Relaxed surfaces of LuPtSn (F-43m)

Miller indices refer to the conventional cell with roughly a = 6.4 Å. A slab's termination, or an adsorbate's site, needn't be the most stable one. Unless it was free, the lattice is the bulk crystal's, which may come from another functional.

A (111) slab (4 Lu, 4 Pt and 4 Sn atoms), relaxed in LDA with the first 6 atoms held:
12
Lattice="4.5416 0 0 -2.2708 3.9332 0 0 0 28.2188" pbc="T T F"
Lu 2.271 1.311 11.328
Pt 0 0 12.255
Sn 0 2.622 13.182
Lu 0 0 15.036
Pt 0 2.622 15.963
Sn 2.271 1.311 16.891
Lu 0 2.622 7.743
Pt 2.271 1.311 8.611
Sn 0 0 9.45
Lu 0 2.622 18.727
Pt 2.271 1.311 19.68
Sn 0 0 20.439

A (110) slab (7 Lu, 7 Pt and 7 Sn atoms), relaxed in LDA:
21
Lattice="4.5416 0 0 0 6.4228 0 0 0 28.8649" pbc="T T F"
Sn 0 0.092 7.614
Lu 0 3.212 7.649
Pt 2.271 1.558 7.773
Pt 0 4.789 9.841
Sn 2.271 3.198 9.912
Lu 2.271 6.401 9.918
Sn 0 0.009 12.167
Pt 2.271 1.609 12.168
Lu 0 3.227 12.16
Sn 2.271 3.198 14.432
Pt 0 4.817 14.432
Lu 2.271 6.417 14.432
Sn 0 0.009 16.698
Pt 2.271 1.609 16.697
Lu 0 3.227 16.705
Lu 2.271 6.401 18.946
Sn 2.271 3.198 18.952
Pt 0 4.789 19.023
Pt 2.271 1.558 21.092
Lu 0 3.212 21.216
Sn 0 0.092 21.251

A (100) slab (10 Lu, 10 Pt and 10 Sn atoms), relaxed in LDA:
30
Lattice="6.4228 0 0 0 6.4228 0 0 0 31.2971" pbc="T T F"
Pt 1.606 4.817 7.975
Sn 6.379 0.044 9.2
Sn 3.255 3.168 9.2
Lu 3.227 0.015 9.269
Lu 6.408 3.196 9.269
Pt 1.606 1.606 10.812
Pt 4.817 4.817 10.81
Sn 3.212 0.002 12.434
Lu 6.417 0.003 12.441
Sn 0 3.209 12.434
Lu 3.217 3.209 12.441
Pt 4.817 1.606 14.042
Pt 1.606 4.817 14.028
Sn 0 0 15.649
Lu 3.207 0 15.649
Lu 0.005 3.211 15.649
Sn 3.211 3.211 15.649
Pt 1.606 1.606 17.27
Pt 4.817 4.817 17.255
Sn 0 3.214 18.863
Lu 3.217 3.214 18.856
Sn 3.212 6.421 18.863
Lu 6.417 6.42 18.856
Pt 4.817 1.606 20.487
Pt 1.606 4.817 20.485
Lu 6.408 3.227 22.028
Lu 3.227 6.407 22.028
Sn 3.255 3.255 22.097
Sn 6.379 6.379 22.097
Pt 1.606 1.606 23.322

A (331) slab (10 Lu, 10 Pt and 10 Sn atoms), relaxed in LDA with the first 12 atoms held:
30
Lattice="4.5416 0 0 2.2708 9.8982 0 0 0 29.2382" pbc="T T F"
Lu 4.542 4.168 12.04
Pt 2.271 2.605 12.409
Sn 4.542 1.042 12.777
Lu 2.271 7.814 13.514
Pt 4.542 6.252 13.882
Sn 2.271 4.689 14.251
Lu 2.271 1.563 14.987
Pt 0 0 15.356
Sn 4.542 8.335 15.724
Lu 4.542 5.21 16.461
Pt 2.271 3.647 16.829
Sn 4.542 2.084 17.198
Lu 4.541 3.045 7.75
Pt 2.271 1.512 8.152
Sn 4.541 0.021 8.333
Lu 2.271 6.754 9.12
Pt 4.542 5.17 9.512
Sn 2.271 3.65 9.83
Lu 2.27 0.499 10.612
Pt 2.271 8.807 10.903
Sn 4.541 7.281 11.292
Lu 2.271 8.862 17.931
Pt 4.541 7.293 18.342
Sn 2.271 5.749 18.641
Lu 2.27 2.604 19.378
Pt 4.541 1.037 19.8
Sn 4.541 9.467 20.076
Lu 4.541 6.267 20.842
Pt 2.27 4.633 21.093
Sn 4.541 3.224 21.474
